Relaxed point defects in Sr2CdWO6 (P21/c)

Each is one defect in a periodic cell, named by the atoms that it adds and removes. Nearby atoms may have rearranged, and its site needn't be the most stable one. Unless it was free, the lattice is the bulk crystal's, which may come from another functional.

W in place of one Cd atom (Cd7O48Sr16W9, charge +4), loosely relaxed in r2SCAN:
80
Lattice="-11.4702 0 -0.0024 -5.7317 5.8525 8.1369 5.7317 5.8525 -8.1369" pbc="T T T"
O -6.025 5.936 -6.191
Sr 2.879 5.638 -6.084
Sr -2.906 5.686 -6.148
O -0.425 5.92 -5.944
O -4.666 4.289 -4.466
O 1.105 4.28 -4.404
O -4.2 6.96 -4.397
O 1.533 6.953 -4.359
W 0.002 5.812 -4.076
Cd 2.864 8.77 -4.065
W -5.671 5.82 -4.012
O -7.255 4.78 -3.875
O -1.525 4.691 -3.781
O -6.772 7.385 -3.82
O -1.087 7.384 -3.75
O -5.24 5.668 -2.216
O 0.405 5.7 -2.203
Sr -8.622 6.073 -2.17
Sr -5.725 3.013 -2.065
Sr -2.709 6.072 -2.09
Sr -0.079 8.995 -2.082
Sr -5.725 9.065 -2.146
Sr -0.087 3.111 -1.979
O -9.101 2.751 -1.87
O -9.093 8.668 -1.851
O -3.224 2.693 -1.822
O -3.208 8.769 -1.81
O -1.768 4.385 -0.36
O -7.54 4.477 -0.417
O -7.561 10.346 -0.393
O -7.185 1.735 -0.331
O -7.024 7.681 -0.342
O -1.31 7.717 -0.298
O -1.211 1.554 -0.198
O -1.512 10.528 -0.207
W -8.585 2.991 -0.075
W -8.496 8.738 -0.058
W -2.937 2.927 0.044
Cd -5.735 5.819 -0.02
Cd -0.004 5.851 -0.011
Cd -5.736 11.692 -0.01
W -0.001 11.697 -0.006
W -2.909 8.666 0.07
O -9.961 1.225 0.229
O -10.282 10.199 0.226
O -10.15 4.001 0.296
O -4.429 3.991 0.328
O -4.296 9.935 0.321
O -3.919 1.338 0.373
O -3.937 7.185 0.393
O -9.707 7.322 0.359
O -8.24 2.936 1.802
O -8.236 9.005 1.803
O -2.398 3.027 1.857
O -2.379 8.932 1.854
Sr -8.791 5.596 2.048
Sr -11.389 8.581 1.97
Sr -5.723 2.606 2.105
Sr -11.406 2.704 2.062
Sr -2.838 5.586 2.144
Sr -5.744 8.698 2.069
O -11.867 5.994 2.189
O -6.248 6.009 2.182
O -10.382 4.301 3.739
O -4.707 4.308 3.822
O -4.217 6.902 3.841
O -9.933 6.984 3.772
W -5.807 5.874 3.958
Cd -8.594 2.923 4.058
W -11.47 5.88 4.063
Cd -8.603 8.771 4.059
Cd -2.864 8.767 4.064
O -13.003 4.739 4.339
O -7.253 4.739 4.42
O -12.562 7.416 4.4
O -6.793 7.403 4.442
O -11.042 5.75 5.93
Sr -8.565 6.015 6.137
Sr -14.34 6.05 6.059
O -5.436 5.804 6.231

W in place of one Cd atom (Cd7O48Sr16W9, charge +3, atomic moments summing to 0.9 μB), loosely relaxed in r2SCAN:
80
Lattice="-11.4702 0 -0.0024 -5.7317 5.8525 8.1369 5.7317 5.8525 -8.1369" pbc="T T T"
Sr 2.867 5.626 -6.086
Sr -2.907 5.679 -6.139
O -6.022 5.906 -6.123
O -0.438 5.947 -5.939
O -4.675 4.254 -4.398
O 1.081 4.263 -4.428
O -4.192 6.949 -4.394
O 1.539 6.943 -4.371
W -5.698 5.822 -4.061
W 0.007 5.814 -4.072
Cd -2.867 8.773 -4.075
Cd 2.865 8.771 -4.072
O -7.288 4.795 -3.875
O -1.532 4.713 -3.769
O -6.768 7.409 -3.812
O -1.079 7.387 -3.731
O -5.28 5.69 -2.227
O 0.439 5.69 -2.206
Sr -5.696 3.06 -2.065
Sr -8.588 6.119 -2.149
Sr -2.756 6.066 -2.095
Sr -0.053 8.997 -2.078
Sr -5.767 9.056 -2.11
Sr -0.095 3.111 -1.997
O -9.114 2.753 -1.863
O -9.07 8.626 -1.877
O -3.232 2.685 -1.838
O -3.227 8.773 -1.806
O -1.761 4.394 -0.381
O -7.543 4.495 -0.412
O -7.543 10.347 -0.399
O -7.192 1.743 -0.345
O -7.063 7.698 -0.309
O -1.308 7.721 -0.311
O -1.256 1.606 -0.193
O -1.494 10.527 -0.218
W -8.573 3.015 -0.079
W -2.887 2.896 0.029
Cd -5.735 5.838 -0.006
Cd -0.001 5.848 -0.007
W -8.572 8.788 -0.045
Cd -5.735 11.696 -0.007
W 0.002 11.697 -0.008
W -2.904 8.668 0.069
O -9.979 1.185 0.212
O -10.216 10.101 0.182
O -10.158 3.982 0.306
O -4.406 3.987 0.298
O -4.285 9.94 0.336
O -3.928 1.34 0.38
O -3.926 7.185 0.396
O -9.714 7.306 0.376
O -8.237 2.921 1.797
O -2.36 8.938 1.849
O -8.237 9.013 1.821
O -2.405 3.059 1.867
Sr -11.377 8.585 1.984
Sr -5.696 2.631 2.09
Sr -11.421 2.696 2.064
Sr -8.724 5.617 2.075
Sr -2.879 5.561 2.133
Sr -5.775 8.637 2.061
O -11.905 6.002 2.194
O -6.197 5.999 2.215
O -10.391 4.3 3.721
O -4.704 4.281 3.798
O -9.932 6.971 3.76
O -4.181 6.893 3.859
W -5.774 5.869 4.043
W -11.476 5.878 4.06
Cd -8.601 8.771 4.06
Cd -2.865 8.77 4.063
O -13.009 4.747 4.355
O -7.272 4.741 4.397
O -12.547 7.429 4.42
O -6.791 7.439 4.386
O -11.033 5.738 5.927
O -5.437 5.79 6.118
Sr -8.566 6.016 6.126
Sr -14.332 6.065 6.07

One Cd vacancy (Cd19O120Sr40W20, charge -2), relaxed in r2SCAN:
199
Lattice="-11.4669 5.8525 8.1357 -11.4736 5.8525 -8.1406 -5.7317 -11.705 8.1369" pbc="T T T"
O -11.932 5.933 -5.866
O -10.418 4.244 -4.404
O -15.634 6.923 -4.427
Cd -14.351 2.927 -4.064
Cd -8.591 2.917 -4.069
W -11.484 5.837 -4.072
O -12.516 1.581 -3.683
O -13.017 4.723 -3.695
O -10.987 -0.137 -2.22
O -16.717 5.694 -2.229
Sr -14.286 0.245 -2.044
Sr -8.546 0.256 -2.046
Sr -17.269 3.19 -2.034
Sr -11.516 3.2 -2.025
Sr -14.274 6.115 -2.049
O -14.828 2.758 -1.855
O -9.073 2.753 -1.852
O -7.553 -1.354 -0.39
O -13.262 -1.306 -0.393
O -19.025 4.496 -0.397
O -13.316 4.504 -0.375
O -18.524 1.835 -0.334
O -12.79 1.847 -0.323
O -7.052 1.825 -0.322
O -18.496 7.663 -0.341
W -14.311 -2.92 0.005
W -8.603 -2.926 -0.002
Cd -17.214 -0.011 0
Cd -11.472 0.009 0.009
Cd -5.721 -0.006 -0.009
W -14.347 2.925 -0.001
W -8.604 2.919 0.005
Cd -17.201 5.855 -0.008
Cd -11.47 5.852 -0.003
W -20.084 8.765 0
O -4.482 -1.882 0.317
O -15.878 -1.83 0.301
O -10.143 -1.824 0.327
O -15.901 4.019 0.321
O -10.159 3.999 0.327
O -21.592 9.805 0.323
O -15.275 -4.461 0.384
O -9.648 1.342 0.395
O -15.398 1.351 0.379
O -3.928 1.365 0.377
O -21.085 7.154 0.362
O -15.367 7.204 0.381
Sr -17.148 -3.363 1.85
O -19.599 -2.772 1.858
O -8.123 -2.778 1.855
O -2.441 -2.8 1.867
O -13.821 -2.699 1.857
O -19.593 3.087 1.854
O -13.881 3.062 1.865
O -8.118 3.078 1.86
O -19.577 8.897 1.858
Sr -14.512 -6.163 1.985
Sr -11.413 -3.182 2.018
Sr -5.675 -3.216 2.029
Sr -20.141 -0.273 2.04
Sr -14.386 -0.251 2.023
Sr -2.853 -0.259 1.962
Sr -17.146 2.668 2.032
Sr -11.424 2.689 2.042
Sr -5.667 2.663 2.014
Sr -20.106 5.599 2.044
Sr -17.146 8.505 2.005
Sr -22.924 8.576 2.013
Sr -8.656 -0.266 2.052
Sr -14.374 5.585 2.052
O -12.011 -5.695 2.209
O -17.702 0.189 2.2
O -11.949 0.2 2.233
O -6.213 0.152 2.202
O -23.41 6.034 2.204
O -17.663 5.99 2.22
O -11.95 6.011 2.17
O -16.209 -1.61 3.613
O -10.437 -7.415 3.659
O -9.94 -4.754 3.721
O -21.913 -1.578 3.691
O -10.43 -1.568 3.674
O -4.697 -1.591 3.677
O -21.391 1.092 3.744
O -15.648 1.069 3.74
O -9.895 1.087 3.747
O -21.887 4.284 3.677
O -16.142 4.268 3.684
O -10.403 4.304 3.651
O -21.376 6.946 3.735
O -15.648 6.957 3.721
O -15.65 -4.774 3.758
O -4.191 -4.768 3.756
W -11.502 -5.849 4.05
Cd -14.355 -2.918 4.037
W -17.206 -0.028 4.042
W -5.74 -5.87 4.074
Cd -20.066 -2.932 4.057
Cd -8.611 -2.922 4.067
W -22.956 0.004 4.081
W -11.466 0.028 4.09
W -5.717 -0.005 4.051
Cd -20.062 2.922 4.064
Cd -14.317 2.918 4.095
Cd -8.606 2.931 4.074
W -17.17 5.848 4.082
W -22.932 5.87 4.057
O -13.024 -6.957 4.411
O -7.296 -6.947 4.396
O -12.53 -4.268 4.447
O -18.777 -1.087 4.385
O -13.025 -1.069 4.391
O -7.281 -1.092 4.387
O -6.759 1.578 4.441
O -24.481 4.767 4.375
O -18.732 4.754 4.411
O -13.022 4.774 4.374
O -18.269 -4.304 4.48
O -6.785 -4.284 4.455
O -23.975 1.591 4.455
O -18.243 1.567 4.457
O -12.464 1.61 4.518
O -18.236 7.415 4.472
O -11.009 -5.99 5.912
O -5.263 -6.034 5.927
O -22.46 -0.152 5.929
O -16.723 -0.2 5.898
O -10.971 -0.19 5.931
O -16.662 5.695 5.923
O -16.722 -6.011 5.962
Sr -5.748 -8.576 6.118
Sr -11.527 -8.505 6.127
Sr -14.298 -5.586 6.079
Sr -8.566 -5.599 6.087
Sr -23.006 -2.663 6.118
Sr -17.249 -2.689 6.089
Sr -11.527 -2.668 6.099
Sr -20.017 0.265 6.079
Sr -14.287 0.251 6.109
Sr -8.531 0.272 6.092
Sr -22.998 3.216 6.102
Sr -17.259 3.182 6.114
Sr -14.161 6.163 6.146
Sr -25.819 0.259 6.17
O -9.096 -8.898 6.274
O -20.555 -3.079 6.271
O -14.792 -3.062 6.267
O -9.08 -3.087 6.278
O -14.852 2.699 6.274
O -26.232 2.8 6.265
O -20.55 2.778 6.276
O -9.074 2.772 6.274
Sr -11.525 3.362 6.282
O -19.024 -1.342 7.737
O -13.397 4.461 7.747
O -7.08 -9.805 7.809
O -13.305 -7.204 7.751
O -7.588 -7.154 7.77
O -18.514 -3.999 7.804
O -12.772 -4.019 7.811
O -24.744 -1.366 7.754
O -13.274 -1.351 7.752
O -18.53 1.823 7.804
O -12.795 1.83 7.83
O -24.191 1.882 7.815
W -8.588 -8.765 8.132
Cd -11.471 -5.856 8.139
W -20.068 -2.92 8.127
W -14.326 -2.925 8.132
W -8.599 -2.926 8.136
Cd -22.952 0.006 8.141
Cd -17.201 -0.009 8.122
Cd -11.458 0.011 8.132
W -14.362 2.92 8.126
O -10.177 -7.663 8.472
O -15.357 -4.504 8.506
O -9.647 -4.496 8.529
O -21.621 -1.825 8.453
O -15.883 -1.847 8.454
O -10.149 -1.835 8.465
O -15.411 1.306 8.524
O -21.119 1.354 8.522
O -19.599 -2.753 9.983
O -13.845 -2.758 9.986
Sr -14.399 -6.115 10.181
Sr -17.156 -3.2 10.157
Sr -11.403 -3.19 10.165
Sr -20.127 -0.256 10.177
Sr -14.387 -0.245 10.176
O -11.955 -5.694 10.36
O -17.685 0.137 10.351
O -15.656 -4.722 11.826
O -16.156 -1.581 11.814
W -17.188 -5.837 12.204
Cd -20.081 -2.917 12.2
Cd -14.322 -2.928 12.196
O -18.254 -4.244 12.536
O -13.039 -6.923 12.558
O -16.74 -5.934 13.997
